Relaxed surfaces of AgI (P63mc)

Miller indices refer to the conventional cell with roughly a = 4.6 Å, c = 7.5 Å. A slab's termination, or an adsorbate's site, needn't be the most stable one. Unless it was free, the lattice is the bulk crystal's, which may come from another functional.

A (11-20) slab (14 Ag and 14 I atoms), relaxed in r2SCAN+rVV10:
28
Lattice="7.5379 0 0 0 7.9762 0 0 0 28.2151" pbc="T T F"
I 6.264 2.709 7.226
I 2.495 5.267 7.226
Ag 3.963 3.384 8.662
Ag 0.194 4.592 8.662
Ag 0.019 1.741 9.448
Ag 3.788 6.235 9.448
I 2.718 1.05 9.614
I 6.487 6.926 9.614
Ag 3.806 2.657 11.599
Ag 0.037 5.319 11.599
I 6.617 2.693 11.935
I 2.848 5.283 11.935
Ag 0.207 1.206 14.108
I 2.993 1.41 14.108
I 6.762 6.566 14.108
Ag 3.976 6.77 14.108
I 6.617 2.693 16.28
I 2.848 5.283 16.28
Ag 3.806 2.657 16.616
Ag 0.037 5.319 16.616
I 2.718 1.05 18.601
I 6.487 6.926 18.601
Ag 0.019 1.741 18.767
Ag 3.788 6.235 18.767
Ag 3.963 3.384 19.553
Ag 0.194 4.592 19.553
I 6.264 2.709 20.989
I 2.495 5.267 20.989

A (11-20) slab (20 Ag and 20 I atoms), relaxed in r2SCAN+rVV10 with the first 8 atoms held:
40
Lattice="7.5379 0 0 0 7.9762 0 0 0 35.1226" pbc="T T F"
Ag 3.774 2.659 16.41
I 6.595 2.659 16.41
Ag 0.005 5.317 16.41
I 2.826 5.317 16.41
Ag 0.005 1.329 18.713
I 2.826 1.329 18.713
Ag 3.774 6.647 18.713
I 6.595 6.647 18.713
I 6.24 2.709 7.236
I 2.471 5.267 7.236
Ag 3.927 3.373 8.663
Ag 0.158 4.603 8.663
Ag 7.51 1.757 9.482
Ag 3.741 6.22 9.482
I 2.666 1.04 9.599
I 6.435 6.936 9.599
Ag 3.75 2.653 11.583
Ag 7.519 5.323 11.583
I 6.55 2.707 11.957
I 2.781 5.269 11.957
I 2.889 1.369 14.06
I 6.658 6.607 14.06
Ag 0.091 1.26 14.181
Ag 3.86 6.716 14.181
Ag 3.86 2.728 20.942
Ag 0.091 5.248 20.942
I 6.658 2.619 21.063
I 2.889 5.357 21.063
I 2.781 1.281 23.166
I 6.55 6.695 23.166
Ag 7.519 1.335 23.54
Ag 3.75 6.641 23.54
I 6.435 2.948 25.524
I 2.666 5.028 25.524
Ag 3.741 2.231 25.64
Ag 7.51 5.745 25.64
Ag 0.158 0.615 26.46
Ag 3.927 7.361 26.46
I 2.471 1.279 27.887
I 6.24 6.697 27.887
